Relaxed structures: Fm-3m Cu(110) on P6/mmm NbB2(10-11)

6 cells of Cu(110) on 4 of NbB2(10-11), with [1-1-1] along [1-210]; the film is strained by +0.2% and −2.4% in the plane and +1.2% along its normal. The learned potential PET-MAD placed the film on the substrate, for up to three pairs of terminations. DFT then relaxed up to 6 Å on each side of the interface, with the rest of the substrate held and the rest of the film rigid, and the same atoms of each slab alone.

The interface (B48Cu60Nb24), relaxed in r2SCAN+rVV10:
132
Lattice="-6.1965 0 0 0 -8.5368 0 0 0 38.4" pbc="T T F"
B -6.195 -6.623 7.208
B -3.097 -6.623 7.208
B -4.646 -2.355 7.208
B -1.548 -2.355 7.208
Nb -4.645 -8.415 7.598
Nb -1.547 -8.415 7.598
B -4.646 -5.993 7.615
B -1.548 -5.993 7.615
Nb -6.194 -4.146 7.598
Nb -3.096 -4.146 7.598
B -6.196 -1.725 7.615
B -3.097 -1.725 7.615
B -4.646 -4.895 9.237
B -1.548 -4.895 9.237
B -6.196 -0.627 9.237
B -3.097 -0.627 9.237
Nb -6.195 -6.731 9.601
Nb -3.097 -6.731 9.601
Nb -4.646 -2.463 9.601
Nb -1.548 -2.463 9.601
B -3.098 -4.322 9.929
B 0 -4.322 9.929
B -4.647 -0.053 9.929
B -1.549 -0.053 9.929
B -4.647 -7.458 11.327
B -1.549 -7.458 11.327
B -3.098 -3.189 11.327
B 0 -3.189 11.327
Nb -4.647 -5.045 11.675
Nb -1.548 -5.045 11.675
Nb -6.196 -0.776 11.675
Nb -3.098 -0.776 11.675
B -3.098 -6.913 12.025
B 0 -6.913 12.025
B -4.647 -2.645 12.025
B -1.549 -2.645 12.025
B -3.098 -5.789 13.416
B 0 -5.789 13.416
B -4.647 -1.52 13.416
B -1.549 -1.52 13.416
Nb -4.646 -7.636 13.748
Nb -3.098 -3.36 13.75
Nb -1.551 -7.625 13.751
Nb -0.001 -3.362 13.753
B -4.653 -5.222 14.116
B -1.547 -5.22 14.113
B -3.096 -0.951 14.11
B -0.002 -0.954 14.112
B -3.097 -8.345 15.523
B -0.005 -8.34 15.5
B -4.647 -4.077 15.52
B -1.552 -4.081 15.518
Nb -3.099 -5.93 15.816
Nb -4.642 -1.654 15.832
Nb -1.555 -1.663 15.846
Nb -6.195 -5.928 15.853
B -4.651 -7.767 16.189
B -1.549 -7.772 16.207
B -3.099 -3.5 16.196
B 0 -3.516 16.211
B -4.673 -6.639 17.634
B -6.195 -2.349 17.576
B -1.554 -6.639 17.71
B -3.086 -2.364 17.678
Nb -6.196 -8.481 17.828
Nb -3.096 -8.457 17.885
Nb -4.629 -4.232 17.875
Nb -1.58 -4.197 17.867
B -3.134 -6.051 18.162
B -4.63 -1.759 18.209
B -0.024 -6.076 18.337
B -1.536 -1.782 18.299
Cu -5.893 -2.606 19.576
Cu -4.823 -7.097 19.713
Cu -3.305 -2.107 19.84
Cu -2.511 -6.14 20.021
Cu -1.279 -0.643 20.045
Cu -0.34 -4.867 20.08
Cu -5.174 -0.827 21.016
Cu -2.793 -4.073 21.121
Cu -3.055 -8.193 21.164
Cu -0.612 -7.041 21.213
Cu -4.701 -5.44 21.403
Cu -1.013 -2.624 21.427
Cu -4.978 -3.183 22.204
Cu -3.028 -1.788 22.389
Cu -2.718 -6.186 22.528
Cu -0.724 -4.792 22.507
Cu -4.903 -7.534 22.597
Cu -0.897 -0.471 22.554
Cu -2.897 -3.967 23.653
Cu -4.984 -1.158 23.728
Cu -2.878 -8.284 23.795
Cu -0.769 -6.881 23.818
Cu -4.905 -5.385 23.808
Cu -0.818 -2.608 23.808
Cu -2.867 -6.12 25.029
Cu -0.819 -4.719 25.03
Cu -4.936 -3.276 25.001
Cu -2.89 -1.879 25.003
Cu -4.924 -7.564 25.064
Cu -0.813 -0.463 25.059
Cu -2.875 -8.273 26.302
Cu -0.809 -6.85 26.302
Cu -4.94 -5.427 26.302
Cu -2.875 -4.004 26.302
Cu -0.809 -2.581 26.302
Cu -4.94 -1.159 26.302
Cu -4.941 -7.561 27.554
Cu -2.875 -6.138 27.554
Cu -0.809 -4.715 27.554
Cu -4.941 -3.292 27.554
Cu -2.875 -1.869 27.554
Cu -0.809 -0.447 27.554
Cu -2.87 -8.27 28.807
Cu -0.805 -6.847 28.807
Cu -4.936 -5.424 28.807
Cu -2.87 -4.001 28.807
Cu -0.805 -2.579 28.807
Cu -4.936 -1.156 28.807
Cu -4.938 -7.56 30.106
Cu -2.873 -6.137 30.106
Cu -0.807 -4.714 30.106
Cu -4.938 -3.291 30.106
Cu -2.873 -1.869 30.106
Cu -0.807 -0.446 30.106
Cu -2.874 -8.271 31.268
Cu -0.809 -6.849 31.268
Cu -4.94 -5.426 31.268
Cu -2.874 -4.003 31.268
Cu -0.809 -2.58 31.268
Cu -4.94 -1.157 31.268

The strained slab of Fm-3m Cu(110) alone (Cu60), relaxed in r2SCAN+rVV10:
60
Lattice="-6.1965 0 0 0 -8.5368 0 0 0 25.6" pbc="T T F"
Cu -4.961 -7.559 7.159
Cu -2.895 -6.137 7.159
Cu -0.829 -4.714 7.159
Cu -4.96 -3.291 7.159
Cu -2.895 -1.868 7.159
Cu -0.83 -0.446 7.159
Cu -2.895 -8.271 8.318
Cu -0.829 -6.848 8.319
Cu -4.96 -5.425 8.319
Cu -2.894 -4.003 8.318
Cu -0.829 -2.58 8.318
Cu -4.961 -1.157 8.319
Cu -4.96 -7.559 9.641
Cu -2.894 -6.137 9.641
Cu -0.829 -4.714 9.641
Cu -4.96 -3.291 9.641
Cu -2.895 -1.869 9.641
Cu -0.829 -0.446 9.641
Cu -2.895 -8.271 10.897
Cu -0.829 -6.848 10.897
Cu -4.96 -5.426 10.897
Cu -2.895 -4.003 10.897
Cu -0.829 -2.58 10.897
Cu -4.96 -1.157 10.897
Cu -4.96 -7.56 12.167
Cu -2.895 -6.137 12.167
Cu -0.83 -4.714 12.167
Cu -4.961 -3.292 12.167
Cu -2.895 -1.869 12.167
Cu -0.83 -0.446 12.167
Cu -2.895 -8.272 13.431
Cu -0.83 -6.849 13.431
Cu -4.961 -5.426 13.431
Cu -2.895 -4.003 13.431
Cu -0.83 -2.581 13.431
Cu -4.961 -1.158 13.431
Cu -4.961 -7.56 14.682
Cu -2.896 -6.137 14.682
Cu -0.83 -4.714 14.682
Cu -4.961 -3.292 14.682
Cu -2.896 -1.869 14.682
Cu -0.83 -0.446 14.682
Cu -2.891 -8.269 15.935
Cu -0.826 -6.846 15.935
Cu -4.957 -5.424 15.935
Cu -2.891 -4.001 15.935
Cu -0.826 -2.578 15.935
Cu -4.957 -1.155 15.935
Cu -4.959 -7.559 17.234
Cu -2.894 -6.136 17.234
Cu -0.828 -4.714 17.234
Cu -4.959 -3.291 17.234
Cu -2.894 -1.868 17.234
Cu -0.828 -0.445 17.234
Cu -2.895 -8.271 18.396
Cu -0.83 -6.848 18.396
Cu -4.961 -5.425 18.396
Cu -2.895 -4.003 18.396
Cu -0.83 -2.58 18.396
Cu -4.961 -1.157 18.396
